Relaxed point defects in MgCdSi2P4 (I-4)

Each is one defect in a periodic cell, named by the atoms that it adds and removes. Nearby atoms may have rearranged, and its site needn't be the most stable one. Unless it was free, the lattice is the bulk crystal's, which may come from another functional.

One Cd vacancy (Cd7Mg8P32Si16, net moment 2 μB), relaxed in r2SCAN:
63
Lattice="-11.4038 0 0 0 -11.4038 0 17.1057 17.1057 10.3545" pbc="T T T"
Si -8.601 -8.572 0.07
Si -2.802 -8.533 0.07
Mg -0.062 -5.805 0.103
Mg 0.062 0.103 0.103
P -7.359 -7.097 1.248
P 1.662 -4.29 1.229
P -1.662 -1.412 1.229
P -4.044 1.395 1.248
P -4.015 -4.295 1.264
P -7.388 -1.407 1.264
P -1.605 -7.266 1.504
P 1.605 1.565 1.504
Si 2.869 -5.67 2.519
Si -2.869 -0.032 2.519
Si -2.84 -5.733 2.557
Cd -5.702 -2.851 2.573
Cd 0 -2.851 2.572
Si 2.84 0.032 2.557
Cd -5.702 2.851 2.582
P -1.457 -4.52 3.878
P 4.227 -4.524 3.914
P -4.227 -1.178 3.914
P 1.457 -1.182 3.878
P -1.496 1.119 3.895
P 4.289 1.145 3.884
P -4.289 4.557 3.884
P 1.496 4.583 3.895
Mg 2.833 2.787 5.106
Mg -2.833 2.915 5.106
Si 0.018 -0.028 5.157
Si 5.729 0.01 5.179
Si -0.018 5.73 5.157
Si 5.674 5.692 5.179
Mg 8.561 8.532 5.196
Mg 2.843 8.574 5.196
P 1.169 1.429 6.435
P 6.913 1.47 6.436
P 4.491 4.231 6.436
P 10.234 4.273 6.435
P 6.851 7.141 6.449
P 4.553 9.965 6.449
P 1.171 7.146 6.463
P 10.232 9.96 6.463
Si 11.404 2.851 7.74
Si 5.702 2.851 7.77
Cd 2.869 5.714 7.781
Cd 8.546 5.709 7.758
Si 5.702 8.553 7.787
Si 11.404 8.553 7.799
Cd 2.857 11.397 7.758
Cd 8.534 11.391 7.781
P 12.82 4.014 9.054
P 7.085 4.064 9.096
P 4.301 7.381 9.102
P 9.961 7.391 9.099
P 7.102 9.725 9.102
P 12.847 9.715 9.099
P 4.319 13.042 9.096
P 9.988 13.092 9.054
Mg 11.392 5.689 10.318
Mg 11.416 11.416 10.318
Si 14.262 14.241 10.326
Si 8.545 14.268 10.326
